Relaxed structures from a DFT study of these cases:
- N on O's site with added H near the interface of amorphous SiO2 on amorphous InGaZnO4 (model 2)
- N on O's site near the interface of amorphous SiO2 on amorphous InGaZnO4 (model 2)

They can include metastable forms and reference structures, such as a clean host or a free molecule. Learned potentials proposed many of the starting structures, and made any amorphous part.

A periodic cell (Ga20HIn20NO149Si35Zn20, charge +1, net moment 1 μB), relaxed in r2SCAN:
246
Lattice="11 0 0 0 11 0 0 0 26.7144" pbc="T T T"
O 4.726 3.181 0.006
In 8.361 5.755 0.058
In 10.985 9.049 0.08
Zn 9 1.187 0.237
O 6.963 1.453 0.192
O 3.518 9.074 0.159
Zn 10.721 3.529 0.611
O 7.212 3.953 0.56
O 6.687 6.894 0.735
O 6.805 9.475 0.907
Zn 5.871 0.141 0.953
O 9.721 10.58 1.026
Ga 2.535 10.535 1.113
Zn 2.66 7.585 1.25
O 9.739 7.863 1.34
Zn 2.34 2.564 1.724
O 3.947 6.251 1.695
O 4.221 0.061 1.805
O 9.536 2.43 1.795
O 1.434 9.198 1.828
O 1.01 4.092 2.016
O 9.066 5.351 2.082
O 1.621 0.861 2.186
Zn 10.703 6.564 2.339
In 8.47 9.246 2.29
Zn 10.567 0.759 2.45
In 7.892 3.455 2.593
In 5.716 6.659 2.587
O 1.478 6.851 2.944
O 3.476 3.318 3.025
In 2.821 5.26 3.182
O 6.607 2.037 3.405
O 7.458 7.653 3.454
Ga 4.571 10.266 3.465
O 8.958 10.865 3.547
O 6.754 5.084 3.649
Ga 1.612 8.603 3.643
O 3.523 8.771 3.717
In 0.06 3.624 3.796
Ga 8.493 6.006 3.828
O 6.383 10.205 3.751
Zn 4.811 2.406 4.022
Zn 1.928 0.868 4.284
O 0.143 1.647 4.25
O 9.147 4.085 4.408
O 4.433 6.261 4.421
O 10.064 6.748 4.434
O 3.881 0.624 4.51
Ga 7.338 0.694 4.46
O 0.885 10.03 4.627
O 1.531 4.673 5.077
Zn 6.892 8.678 5.115
Zn 10.08 0.066 5.155
Ga 5.735 5.158 5.33
Ga 3.713 7.722 5.448
O 1.788 7.796 5.544
O 4.586 3.647 5.614
O 8.662 1.343 5.667
O 5.041 9.018 5.951
O 8.369 9.559 6.031
Ga 2.767 3.639 6.096
In 0.242 6.343 6.13
O 6.643 6.759 6.135
O 6.213 0.971 6.231
O 2.323 1.832 6.198
In 9.042 3.299 6.417
O 7.044 4.253 6.413
In 4.344 0.05 6.515
Ga 1.097 9.488 6.465
O 10.98 10.995 6.917
O 3.97 6.689 7.036
O 9.54 5.361 7.152
Zn 7.884 0.435 7.311
Zn 6.136 2.72 7.262
Ga 7.723 5.829 7.336
O 2.698 9.896 7.252
Ga 0.881 1.531 7.359
O 10.89 3.073 7.416
O 10.882 8.334 7.445
Zn 5.548 7.768 7.497
Ga 9.064 8.843 7.537
O 2.812 4.103 7.867
O 8.024 2.322 8.108
O 1.089 6.119 8.196
Ga 2.982 5.928 8.354
O 8.18 7.462 8.388
O 4.433 0.634 8.576
Zn 0.064 4.51 8.74
O 8.412 10.161 8.723
Zn 3.379 2.502 8.827
O 1.697 1.444 9.006
O 5.434 3.047 9.032
O 5.407 8.789 9.039
O 7.169 5.286 9.074
Ga 0.681 7.829 9.234
In 3.504 9.752 9.179
O 2.601 7.766 9.585
Ga 8.602 2.721 9.791
O 4.114 5.689 9.841
Ga 8.723 6.175 9.827
Ga 5.653 4.644 9.93
Zn 9.925 10.58 9.931
O 9.976 1.524 10.026
O 0.603 9.603 9.998
O 9.47 4.396 10.174
O 10.325 7.106 10.231
In 7.112 8.942 10.182
Ga 0.701 2.026 10.408
In 5.229 1.316 10.487
O 1.028 3.864 10.709
O 3.652 2.66 10.813
O 7.403 2.135 11.106
Ga 3.651 7.106 11.121
O 3.517 10.666 11.07
O 7.877 7.126 11.185
O 6.148 10.575 11.281
O 8.81 9.751 11.412
Ga 2.724 4.002 11.565
O 5.934 4.704 11.762
O 5.292 7.79 11.8
In 1.579 10.165 11.784
O 0.824 1.118 11.961
Zn 10.575 4.588 11.964
O 2.907 5.761 12.218
In 7.741 0.399 12.336
In 9.633 7.944 12.252
O 2.729 8.382 12.35
In 4.55 9.605 12.614
Zn 6.896 3.333 12.721
O 10.786 6.277 12.809
In 6.666 6.385 12.766
Zn 1.436 7.12 13.19
O 2.565 3.471 13.323
O 0.248 9.054 13.286
O 6.102 1.724 13.36
O 10.344 3.242 13.51
O 8.079 4.559 13.678
In 1.133 1.958 13.82
O 8.147 7.505 13.821
O 2.033 10.863 13.889
O 8.351 10.915 14.141
In 3.403 5.104 14.246
O 5.252 10.465 14.271
O 5.225 6.235 14.392
Si 0.89 9.932 14.536
Si 9.237 3.831 14.585
Si 5.436 1.003 14.676
O 4.007 1.695 15.076
O 2.101 6.533 15.061
O 10.793 10.976 15.117
O 8.479 2.656 15.433
Si 8.113 7.813 15.415
Si 9.235 10.556 15.396
O 3.961 8.27 15.571
O 1.572 2.693 15.668
Si 5.232 7.28 15.679
O 6.557 8.168 15.739
O 1.392 8.967 15.714
O 9.18 8.973 15.73
N 10.11 4.718 15.822
H 0.056 4.349 15.917
O 6.345 1.245 16.002
Si 2.462 7.813 16.023
Si 3.094 2.521 16.104
O 3.859 4.058 16.165
O 8.424 6.592 16.405
Si 7.814 1.648 16.527
O 8.754 0.351 16.701
O 4.999 6.316 16.956
Si 9.447 5.595 17.15
Si 4.697 4.803 17.409
O 3.09 1.944 17.593
O 2.47 7.552 17.601
O 6.073 4.063 17.689
O 7.775 2.229 18.028
O 10.517 6.347 18.11
O 8.575 4.71 18.174
O 0.691 0.817 18.399
Si 7.396 3.693 18.557
O 3.759 4.752 18.695
Si 1.982 1.787 18.757
O 1.385 3.213 19.231
Si 2.549 7.94 19.172
O 9.845 9.796 19.28
O 2.969 9.474 19.445
Si 10.82 0.082 19.573
Si 10.826 6.603 19.699
O 1.12 7.557 19.799
O 2.88 1.101 19.919
O 3.648 7.047 19.924
O 7.166 3.726 20.142
Si 3.8 5.469 20.159
O 9.891 1.162 20.371
O 0.08 5.165 20.429
O 9.67 7.456 20.462
Si 2.546 10.633 20.505
Si 1.224 4.025 20.628
Si 9.272 9.019 20.63
O 0.948 10.555 20.625
O 5.216 5.309 20.855
O 2.606 4.792 21
O 7.682 9.08 20.997
Si 6.427 4.418 21.405
Si 9.38 0.617 21.822
O 0.962 2.91 21.777
O 9.814 10.007 21.861
O 7.76 0.563 21.954
O 3.189 10.529 21.954
O 7.392 5.398 22.217
O 5.789 3.244 22.303
Si 7.226 10.034 22.259
O 5.635 9.902 22.351
O 10.039 1.551 22.96
Si 4.366 10.617 23.032
Si 0.467 2.295 23.182
O 9.645 4.986 23.4
O 8.797 7.389 23.366
O 4.822 1.101 23.465
Si 8.266 5.85 23.497
Si 5.252 2.631 23.668
O 7.827 9.72 23.743
O 1.378 1.233 24.035
O 3.906 3.38 24.234
O 0.503 3.499 24.25
O 0.939 6.031 24.309
Si 8.857 8.644 24.39
O 3.823 9.885 24.356
Si 10.787 4.907 24.509
O 6.415 2.822 24.794
O 7.54 5.594 24.89
O 3.228 7.327 24.86
O 10.289 9.163 24.861
Si 2.042 6.383 25.437
Si 3.988 8.665 25.385
O 5.579 8.364 25.459
Si 1.181 1.277 25.659
Si 3.427 3.534 25.764
O 8.159 8.133 25.8
O 2.71 4.962 25.983
O 10.221 4.921 26.054
O 10.759 1.842 26.197
O 2.35 2.362 26.291
O 1.502 10.82 26.285
Si 6.331 2.907 26.41
Si 6.734 8.245 26.549
O 1.283 7.171 26.629

A periodic cell (Ga20HIn20NO149Si35Zn20, charge +3, net moment 1 μB), relaxed in r2SCAN:
246
Lattice="11 0 0 0 11 0 0 0 26.7144" pbc="T T T"
In 8.404 5.859 0.106
O 3.463 9.027 0.101
Zn 9.015 1.154 0.212
O 6.985 1.494 0.154
Zn 10.727 3.521 0.576
O 7.215 3.998 0.554
O 6.646 6.932 0.732
Zn 5.857 0.2 0.891
O 6.728 9.495 0.896
O 9.717 10.515 0.95
Ga 2.524 10.48 1.07
Zn 2.646 7.522 1.196
O 9.697 7.75 1.206
Zn 2.373 2.512 1.706
O 3.917 6.205 1.728
O 4.217 0.012 1.758
O 9.581 2.405 1.83
O 1.438 9.134 1.812
O 1.041 4.046 1.989
O 1.614 0.812 2.141
O 9.078 5.319 2.093
In 8.457 9.18 2.181
Zn 10.701 6.573 2.325
Zn 10.572 0.657 2.4
In 7.883 3.439 2.537
In 5.694 6.639 2.588
O 1.457 6.801 2.996
O 3.45 3.242 3.091
In 2.792 5.191 3.184
O 6.616 1.977 3.324
O 7.444 7.621 3.431
Ga 4.576 10.22 3.412
O 8.973 10.733 3.491
Ga 1.68 8.564 3.617
In 0.005 3.488 3.69
O 6.744 5.053 3.657
O 3.58 8.696 3.726
Ga 8.483 5.978 3.806
O 6.364 10.149 3.796
Zn 4.845 2.334 4.021
Zn 1.929 0.768 4.205
Ga 7.43 0.615 4.282
O 0.162 1.554 4.279
O 9.139 4.042 4.373
O 10.025 6.787 4.397
O 3.868 0.568 4.459
O 4.429 6.189 4.487
O 0.978 9.941 4.659
O 1.51 4.569 5.076
Zn 6.904 8.642 5.112
Zn 10.094 10.992 5.13
Ga 5.766 5.115 5.342
Ga 3.753 7.643 5.501
O 8.598 1.26 5.595
O 1.852 7.708 5.611
O 4.618 3.579 5.652
Ga 2.771 3.505 6.036
In 0.275 6.294 5.98
O 5.029 8.948 6.028
O 8.345 9.521 6.093
O 6.696 6.754 6.173
O 6.104 0.979 6.289
O 2.384 1.692 6.277
In 8.986 3.173 6.323
In 4.283 0.025 6.476
O 7.072 4.253 6.458
Ga 1.165 9.401 6.497
O 10.958 10.842 6.944
O 9.634 5.256 7
Zn 7.768 0.346 7.196
Zn 6.062 2.722 7.225
O 3.998 6.612 7.19
Ga 0.869 1.379 7.347
Ga 7.846 5.827 7.302
O 10.813 2.87 7.365
O 2.723 9.874 7.358
Zn 5.594 7.718 7.533
O 10.97 8.245 7.51
Ga 9.192 8.874 7.54
O 2.73 3.938 7.837
O 7.972 2.245 8.102
Ga 2.951 5.701 8.338
O 1.114 6.062 8.347
Zn 10.987 4.46 8.398
O 8.516 7.362 8.373
O 4.488 0.63 8.634
O 8.395 10.152 8.722
Zn 3.3 2.319 8.802
O 1.637 1.274 9.036
O 5.327 3.184 9.015
O 7.111 5.468 9.068
O 5.469 8.701 9.116
In 3.652 9.758 9.237
Ga 0.652 7.698 9.312
Ga 8.654 2.752 9.696
O 2.526 7.955 9.823
O 9.5 4.453 9.902
Ga 5.649 4.772 9.885
Ga 8.719 6.235 9.874
Zn 9.837 10.723 9.914
O 3.851 5.488 10.037
O 0.196 9.368 10.143
O 10.007 1.608 10.172
In 7.121 9.173 10.206
In 5.46 1.482 10.334
Ga 0.767 2.032 10.453
O 1.311 3.815 10.619
O 10.521 6.803 10.663
O 3.629 2.406 10.94
O 7.426 2.313 11.057
O 7.919 7.355 11.145
O 3.469 10.569 11.209
Ga 3.033 4.195 11.346
Ga 3.43 7.23 11.313
O 6.123 10.747 11.32
Zn 10.908 4.922 11.357
O 8.752 9.971 11.485
In 1.502 9.985 11.601
O 5.879 4.913 11.713
O 5.104 7.903 11.934
O 1.05 1.041 11.962
O 2.579 5.85 12.305
In 9.598 8.231 12.297
In 7.704 0.568 12.424
Zn 7.044 3.624 12.571
O 2.593 8.385 12.615
In 6.641 6.652 12.699
In 2.747 1.682 12.91
In 4.455 9.704 12.878
O 3.491 3.592 13.129
O 10.58 4.115 13.071
O 8.122 5.143 13.297
O 0.261 9.332 13.306
O 6.281 2.071 13.4
Zn 1.288 7.162 13.469
O 10.389 6.65 13.62
Si 9.67 5.173 13.816
O 7.97 8.056 13.776
O 2.525 10.775 13.884
O 8.919 0.81 13.978
In 3.568 5.299 14.179
O 5.74 10.71 14.211
O 5.397 6.341 14.455
Si 1.159 10.087 14.482
Si 5.798 1.252 14.708
O 1.859 2.527 14.921
O 0.199 0.187 15.169
O 4.283 1.691 15.171
H 1.101 1.986 15.213
O 2.22 6.55 15.171
Si 9.565 0.142 15.258
Si 8.163 8.302 15.367
O 8.744 3.506 15.534
N 9.379 4.684 15.638
O 4.107 8.323 15.617
O 1.541 9.01 15.617
O 8.973 9.668 15.603
Si 5.361 7.302 15.797
O 6.775 1.694 15.945
Si 3.155 2.532 15.946
O 6.68 8.174 16.029
O 3.751 4.082 16.135
O 9.014 7.141 16.135
Si 2.59 7.882 16.065
O 9.28 1.097 16.543
Si 8.163 2.22 16.563
O 5.014 6.253 16.98
Si 9.164 5.873 17.093
O 2.652 1.976 17.325
Si 4.511 4.799 17.457
O 2.553 7.658 17.635
O 7.836 5.379 17.839
O 5.747 3.879 17.897
O 8.076 2.796 18.04
O 10.338 6.075 18.151
O 0.511 0.784 18.365
Si 7.213 4.053 18.572
Si 1.775 1.778 18.673
O 3.48 4.879 18.658
O 1.226 3.198 19.199
Si 2.457 7.953 19.23
O 9.775 9.745 19.273
O 2.875 9.47 19.541
Si 10.703 0.061 19.59
O 0.968 7.515 19.65
O 2.817 1.102 19.7
Si 10.71 6.519 19.711
O 3.467 7.04 20.074
O 7.263 4.065 20.157
Si 3.632 5.452 20.194
O 9.747 1.132 20.352
O 9.55 7.401 20.42
O 10.99 5.126 20.49
Si 2.478 10.723 20.493
Si 1.106 3.949 20.642
Si 9.173 8.973 20.622
O 0.879 10.65 20.638
O 5.087 5.238 20.777
O 2.498 4.686 21.029
O 7.584 9.039 20.967
Si 6.356 4.516 21.443
O 0.849 2.791 21.733
Si 9.263 0.579 21.813
O 9.728 9.97 21.829
O 7.644 0.528 21.895
O 3.154 10.788 21.925
O 5.815 3.229 22.247
Si 7.111 10.004 22.221
O 7.178 5.541 22.334
O 5.519 9.864 22.285
O 9.934 1.483 22.962
Si 4.324 10.661 23.016
Si 0.362 2.23 23.171
O 9.519 5.006 23.396
O 8.746 7.431 23.362
O 4.918 1.079 23.507
Si 5.295 2.635 23.645
Si 8.175 5.918 23.555
O 7.73 9.739 23.702
O 1.314 1.208 24.016
O 3.923 3.358 24.184
O 0.384 3.476 24.179
O 0.875 5.994 24.261
O 3.736 9.877 24.29
Si 8.791 8.701 24.37
Si 10.699 4.892 24.473
O 6.452 2.899 24.76
O 3.17 7.31 24.781
O 10.235 9.214 24.801
O 7.508 5.689 24.976
Si 3.927 8.648 25.315
Si 1.999 6.349 25.369
O 5.521 8.367 25.409
Si 1.17 1.252 25.643
Si 3.43 3.515 25.713
O 8.098 8.231 25.79
O 2.691 4.937 25.912
O 10.187 4.902 26.035
O 10.761 1.834 26.196
O 2.361 2.333 26.247
O 1.484 10.788 26.253
Si 6.353 2.958 26.379
Si 6.66 8.271 26.522
O 1.261 7.133 26.583
O 4.732 3.187 26.678
In 10.971 9.016 26.711

A periodic cell (Ga20HIn20NO149Si35Zn20), relaxed in r2SCAN:
246
Lattice="11 0 0 0 11 0 0 0 26.7144" pbc="T T T"
In 8.377 5.78 0.074
In 10.978 9.04 0.057
O 3.511 9.065 0.143
Zn 9.005 1.17 0.234
O 6.967 1.458 0.177
O 7.217 3.963 0.549
Zn 10.716 3.522 0.611
O 6.682 6.907 0.727
O 6.804 9.489 0.894
Zn 5.885 0.166 0.989
O 9.734 10.558 0.982
Ga 2.527 10.529 1.1
Zn 2.655 7.579 1.244
O 9.722 7.828 1.299
Zn 2.333 2.555 1.737
O 3.947 6.252 1.688
O 4.214 0.052 1.792
O 9.527 2.422 1.783
O 1.43 9.185 1.812
O 1.005 4.085 2.013
O 9.063 5.343 2.086
O 1.612 0.851 2.159
Zn 10.695 6.57 2.347
In 8.483 9.249 2.265
Zn 10.555 0.741 2.44
In 7.887 3.453 2.589
In 5.712 6.667 2.587
O 1.475 6.844 2.938
O 3.5 3.328 2.99
In 2.824 5.256 3.182
O 6.594 2.021 3.367
O 7.458 7.654 3.442
Ga 4.555 10.268 3.461
O 8.928 10.846 3.528
O 6.745 5.083 3.644
Ga 1.618 8.6 3.636
O 3.526 8.759 3.7
O 6.36 10.207 3.743
In 0.051 3.624 3.796
Ga 8.485 6.004 3.831
Zn 4.809 2.403 4.02
O 0.149 1.652 4.24
Zn 1.914 0.849 4.265
Ga 7.356 0.687 4.428
O 9.139 4.096 4.406
O 4.427 6.264 4.416
O 10.059 6.755 4.426
O 3.863 0.63 4.494
O 0.91 10.028 4.612
Zn 10.074 0.106 5.139
O 1.529 4.666 5.072
Zn 6.88 8.692 5.098
Ga 5.725 5.157 5.329
Ga 3.708 7.723 5.448
O 1.787 7.788 5.539
O 8.633 1.38 5.642
O 4.569 3.654 5.594
O 5.026 9.022 5.947
O 8.327 9.574 6.049
Ga 2.76 3.632 6.101
In 0.237 6.347 6.125
O 6.64 6.76 6.122
O 6.181 0.976 6.231
O 2.336 1.822 6.221
In 9.03 3.292 6.417
O 7.027 4.253 6.418
In 4.318 0.069 6.508
Ga 1.086 9.499 6.452
O 10.976 10.991 6.921
O 3.975 6.689 7.035
O 9.531 5.363 7.147
O 2.692 9.888 7.248
Zn 7.879 0.43 7.273
Zn 6.146 2.703 7.272
Ga 7.712 5.829 7.33
Ga 0.875 1.522 7.362
O 10.892 3.075 7.407
O 10.872 8.33 7.428
Zn 5.552 7.78 7.487
Ga 9.056 8.848 7.531
O 2.814 4.106 7.869
O 8.033 2.315 8.113
O 1.088 6.119 8.189
Ga 2.984 5.93 8.351
O 8.161 7.467 8.378
O 4.42 0.631 8.582
Zn 0.056 4.512 8.73
O 8.414 10.167 8.723
Zn 3.371 2.499 8.829
O 1.687 1.445 9.013
O 5.435 3.043 9.039
O 5.403 8.782 9.044
O 7.167 5.287 9.073
Ga 0.679 7.833 9.219
In 3.501 9.751 9.173
O 2.6 7.762 9.581
Ga 8.601 2.723 9.79
O 4.119 5.691 9.838
Ga 8.72 6.18 9.815
Ga 5.653 4.64 9.93
Zn 9.935 10.582 9.915
O 9.971 1.525 10.046
O 0.613 9.605 9.992
O 9.471 4.4 10.167
O 10.31 7.125 10.2
In 7.122 8.949 10.167
Ga 0.696 2.032 10.413
In 5.229 1.318 10.48
O 1.027 3.866 10.716
O 3.646 2.655 10.822
O 7.407 2.14 11.113
Ga 3.656 7.105 11.116
O 3.52 10.662 11.069
O 7.876 7.129 11.179
O 6.156 10.577 11.278
O 8.821 9.754 11.407
Ga 2.721 3.996 11.569
O 5.934 4.7 11.764
O 5.294 7.782 11.805
In 1.584 10.167 11.784
O 0.827 1.119 11.964
Zn 10.573 4.603 11.966
O 2.912 5.758 12.214
In 9.639 7.942 12.239
In 7.757 0.402 12.327
O 2.733 8.382 12.348
In 4.562 9.602 12.602
Zn 6.906 3.333 12.728
O 10.786 6.291 12.794
In 6.679 6.379 12.766
Zn 1.431 7.122 13.176
O 2.558 3.479 13.333
O 0.252 9.063 13.285
O 6.112 1.719 13.365
O 10.338 3.246 13.509
O 8.079 4.572 13.676
In 1.118 1.969 13.82
O 8.148 7.513 13.821
O 2.032 10.874 13.896
O 8.337 10.878 14.134
In 3.404 5.116 14.237
O 5.238 10.463 14.271
O 5.228 6.24 14.393
Si 0.89 9.939 14.535
Si 9.238 3.844 14.595
Si 5.438 0.998 14.673
O 4.012 1.701 15.068
O 2.106 6.542 15.057
O 10.784 10.976 15.115
O 8.45 2.639 15.385
Si 8.113 7.809 15.417
Si 9.229 10.547 15.393
O 3.964 8.276 15.579
O 1.57 2.675 15.677
Si 5.236 7.285 15.677
O 6.557 8.177 15.737
O 1.395 8.977 15.718
O 9.181 8.967 15.745
N 10.096 4.715 15.827
H 0.022 4.311 15.95
O 6.335 1.23 16.01
Si 2.463 7.818 16.018
Si 3.097 2.523 16.094
O 3.857 4.063 16.158
O 8.404 6.591 16.414
Si 7.811 1.653 16.505
O 8.749 0.355 16.691
O 5.006 6.318 16.956
Si 9.441 5.585 17.135
Si 4.693 4.806 17.402
O 3.105 1.952 17.589
O 2.471 7.552 17.598
O 6.059 4.057 17.701
O 7.789 2.248 18.003
O 10.515 6.344 18.098
O 8.555 4.746 18.201
O 0.701 0.816 18.385
Si 7.398 3.701 18.552
Si 1.99 1.79 18.743
O 3.744 4.763 18.683
O 1.387 3.212 19.223
Si 2.546 7.938 19.167
O 9.853 9.797 19.263
O 2.969 9.472 19.44
Si 10.825 0.084 19.556
Si 10.822 6.6 19.68
O 1.117 7.555 19.793
O 2.885 1.103 19.906
O 3.644 7.048 19.928
O 7.163 3.701 20.141
Si 3.798 5.468 20.15
O 9.893 1.164 20.351
O 0.081 5.165 20.419
O 9.669 7.457 20.449
Si 2.548 10.637 20.495
Si 1.223 4.024 20.619
Si 9.274 9.02 20.611
O 0.95 10.561 20.614
O 5.219 5.298 20.835
O 2.607 4.788 20.995
O 7.683 9.087 20.974
Si 6.42 4.398 21.397
Si 9.38 0.62 21.802
O 0.96 2.907 21.765
O 9.814 10.01 21.84
O 7.759 0.567 21.928
O 3.194 10.538 21.942
O 7.376 5.37 22.229
Si 7.228 10.038 22.24
O 5.766 3.227 22.287
O 5.637 9.904 22.334
O 10.036 1.551 22.942
Si 4.368 10.612 23.025
Si 0.464 2.294 23.172
O 8.758 7.389 23.34
O 9.644 4.998 23.394
O 4.827 1.09 23.473
Si 8.255 5.845 23.499
Si 5.25 2.625 23.666
O 7.837 9.732 23.721
O 1.376 1.234 24.021
O 3.903 3.373 24.226
O 0.495 3.5 24.234
O 0.944 6.024 24.296
O 3.815 9.868 24.334
Si 8.852 8.64 24.37
Si 10.785 4.909 24.505
O 6.419 2.831 24.781
O 3.235 7.314 24.844
O 10.299 9.123 24.824
O 7.55 5.596 24.902
Si 2.046 6.376 25.426
O 5.578 8.367 25.444
Si 3.986 8.656 25.374
Si 1.183 1.274 25.65
Si 3.429 3.527 25.759
O 8.149 8.149 25.782
O 10.224 4.92 26.049
O 2.712 4.956 25.973
O 10.762 1.843 26.182
O 2.354 2.356 26.277
O 1.508 10.813 26.258
Si 6.341 2.915 26.401
Si 6.73 8.257 26.541
O 1.287 7.167 26.612
O 4.733 3.181 26.707

A periodic cell (Ga20HIn20NO149Si35Zn20, charge +4), relaxed in r2SCAN:
246
Lattice="11 0 0 0 11 0 0 0 26.7144" pbc="T T T"
In 10.994 9.032 0.038
In 8.372 5.83 0.085
O 3.472 9.027 0.123
Zn 9.008 1.187 0.203
O 6.983 1.497 0.159
Zn 10.719 3.539 0.572
O 7.207 3.994 0.558
O 6.647 6.928 0.747
Zn 5.857 0.198 0.881
O 6.741 9.499 0.901
O 9.729 10.567 1.016
Ga 2.542 10.486 1.079
Zn 2.647 7.523 1.206
O 9.709 7.826 1.269
Zn 2.346 2.521 1.681
O 3.918 6.195 1.721
O 4.227 0.022 1.772
O 9.569 2.417 1.818
O 1.447 9.153 1.825
O 1.034 4.05 1.986
O 9.085 5.343 2.078
O 1.623 0.815 2.175
In 8.419 9.191 2.236
Zn 10.696 6.591 2.334
Zn 10.541 0.686 2.451
In 7.877 3.435 2.543
In 5.692 6.627 2.594
O 1.47 6.817 2.961
O 3.408 3.222 3.094
In 2.789 5.193 3.176
O 6.61 1.987 3.356
O 7.444 7.611 3.446
Ga 4.6 10.206 3.413
O 8.985 10.774 3.504
O 6.752 5.047 3.65
Ga 1.688 8.569 3.631
In 0.021 3.522 3.712
O 3.595 8.689 3.719
Ga 8.492 5.973 3.808
O 6.398 10.143 3.79
Zn 4.821 2.33 3.999
O 0.126 1.538 4.204
Zn 1.939 0.797 4.262
Ga 7.36 0.648 4.393
O 9.137 4.037 4.362
O 10.047 6.762 4.398
O 3.893 0.545 4.48
O 4.434 6.171 4.476
O 0.973 9.955 4.662
O 1.511 4.59 5.055
Zn 6.928 8.621 5.132
Zn 10.067 10.913 5.165
Ga 5.771 5.099 5.337
Ga 3.764 7.627 5.495
O 8.649 1.252 5.62
O 4.619 3.556 5.636
O 1.863 7.717 5.582
Ga 2.767 3.517 6.016
In 0.276 6.314 6.024
O 5.061 8.924 6.014
O 8.43 9.502 6.037
O 6.183 0.944 6.224
O 2.299 1.715 6.157
O 6.702 6.739 6.168
In 8.997 3.193 6.327
O 7.071 4.239 6.449
Ga 1.185 9.404 6.499
In 4.359 10.968 6.48
O 10.973 10.849 6.936
O 9.626 5.255 7.002
Zn 6.074 2.707 7.22
O 4 6.594 7.167
Zn 7.833 0.38 7.253
Ga 0.867 1.398 7.338
O 10.828 2.895 7.339
Ga 7.843 5.818 7.311
O 2.751 9.87 7.337
Zn 5.595 7.681 7.543
O 10.986 8.239 7.486
Ga 9.204 8.857 7.535
O 2.747 3.929 7.813
O 7.978 2.256 8.098
Ga 2.955 5.695 8.336
O 1.114 6.056 8.299
Zn 10.988 4.452 8.43
O 8.516 7.36 8.37
O 4.521 0.624 8.59
O 8.41 10.14 8.703
Zn 3.335 2.335 8.809
O 1.674 1.291 8.996
O 5.343 3.163 9.004
O 7.111 5.466 9.063
O 5.483 8.717 9.084
In 3.655 9.752 9.236
Ga 0.67 7.691 9.311
Ga 8.66 2.742 9.712
O 2.553 7.908 9.781
O 9.501 4.447 9.903
Ga 5.657 4.753 9.887
Ga 8.728 6.232 9.88
Zn 9.849 10.706 9.926
O 3.859 5.463 10.018
O 10.038 1.599 10.102
O 0.254 9.39 10.081
In 7.124 9.153 10.206
In 5.456 1.47 10.35
Ga 0.791 2.032 10.423
O 1.307 3.825 10.583
O 10.53 6.804 10.642
O 3.622 2.398 10.923
O 7.434 2.289 11.054
O 7.918 7.343 11.145
O 3.473 10.549 11.188
Ga 3.032 4.187 11.34
Ga 3.431 7.218 11.307
O 6.126 10.727 11.298
Zn 10.91 4.92 11.378
O 8.76 9.953 11.47
In 1.498 9.989 11.604
O 5.881 4.888 11.708
O 1.056 1.049 11.935
O 5.104 7.893 11.918
O 2.585 5.837 12.293
In 9.578 8.215 12.334
In 7.679 0.533 12.441
Zn 7.062 3.609 12.582
O 2.579 8.373 12.591
In 6.635 6.631 12.701
In 2.715 1.689 12.946
In 4.436 9.681 12.884
O 3.479 3.582 13.119
O 10.589 4.112 13.08
O 8.137 5.134 13.255
O 0.247 9.331 13.289
O 6.255 2.062 13.377
Zn 1.286 7.146 13.47
O 10.389 6.641 13.614
Si 9.668 5.159 13.843
O 7.953 8.047 13.782
O 8.94 0.821 13.941
O 2.506 10.758 13.861
In 3.562 5.279 14.189
O 5.738 10.707 14.184
O 5.39 6.33 14.445
Si 1.141 10.075 14.477
Si 5.784 1.25 14.698
O 1.851 2.52 14.935
O 0.191 0.18 15.163
Si 9.555 0.16 15.243
O 4.264 1.676 15.16
H 1.081 2.003 15.237
O 2.217 6.538 15.165
Si 8.151 8.31 15.376
O 8.675 3.537 15.521
N 9.375 4.71 15.626
O 4.097 8.319 15.586
O 1.527 8.992 15.599
O 8.938 9.695 15.581
Si 5.351 7.297 15.787
O 6.769 1.688 15.923
Si 3.15 2.519 15.963
O 6.666 8.171 16.026
O 3.744 4.069 16.137
Si 2.585 7.875 16.056
O 9.027 7.18 16.151
O 9.279 1.129 16.514
Si 8.152 2.248 16.54
O 4.991 6.252 16.967
Si 9.159 5.866 17.06
O 2.651 1.959 17.339
Si 4.501 4.799 17.459
O 2.561 7.668 17.627
O 7.826 5.38 17.81
O 5.735 3.882 17.898
O 8.059 2.792 18.03
O 10.316 6.068 18.146
O 0.5 0.783 18.381
Si 7.211 4.061 18.556
Si 1.768 1.774 18.688
O 3.468 4.884 18.658
O 1.222 3.198 19.205
Si 2.443 7.958 19.223
O 9.759 9.75 19.295
O 2.86 9.473 19.543
Si 10.692 0.062 19.606
O 0.948 7.524 19.623
O 2.804 1.102 19.723
Si 10.695 6.52 19.697
O 7.263 4.083 20.144
O 3.443 7.045 20.077
Si 3.622 5.458 20.193
O 9.738 1.13 20.379
O 9.545 7.398 20.433
O 10.99 5.136 20.49
Si 2.465 10.718 20.504
Si 1.103 3.957 20.642
Si 9.167 8.969 20.64
O 0.866 10.647 20.657
O 5.082 5.257 20.773
O 2.499 4.684 21.035
O 7.579 9.03 20.999
Si 6.36 4.542 21.424
O 0.839 2.805 21.743
Si 9.263 0.573 21.838
O 7.644 0.524 21.941
O 9.719 9.962 21.859
O 3.139 10.769 21.942
Si 7.106 9.999 22.245
O 5.828 3.266 22.256
O 7.192 5.578 22.304
O 5.514 9.866 22.314
O 9.939 1.478 22.987
Si 4.316 10.672 23.023
Si 0.363 2.236 23.175
O 9.514 4.994 23.396
O 8.794 7.429 23.399
O 4.902 1.103 23.492
Si 8.182 5.923 23.531
Si 5.291 2.654 23.635
O 7.711 9.717 23.737
O 1.32 1.217 24.026
O 3.922 3.378 24.19
O 0.387 3.478 24.197
O 0.865 6.008 24.272
O 3.746 9.906 24.324
Si 8.79 8.704 24.398
Si 10.697 4.894 24.471
O 6.444 2.9 24.765
O 3.163 7.328 24.795
O 7.487 5.683 24.947
O 10.213 9.267 24.863
Si 3.932 8.66 25.325
Si 1.993 6.362 25.374
O 5.524 8.367 25.427
Si 1.17 1.263 25.647
Si 3.427 3.531 25.715
O 8.108 8.194 25.815
O 2.682 4.951 25.923
O 10.171 4.914 26.033
O 10.761 1.839 26.21
O 2.357 2.346 26.262
O 1.483 10.804 26.28
Si 6.34 2.957 26.378
Si 6.665 8.266 26.534
O 1.254 7.148 26.593
O 4.724 3.195 26.688
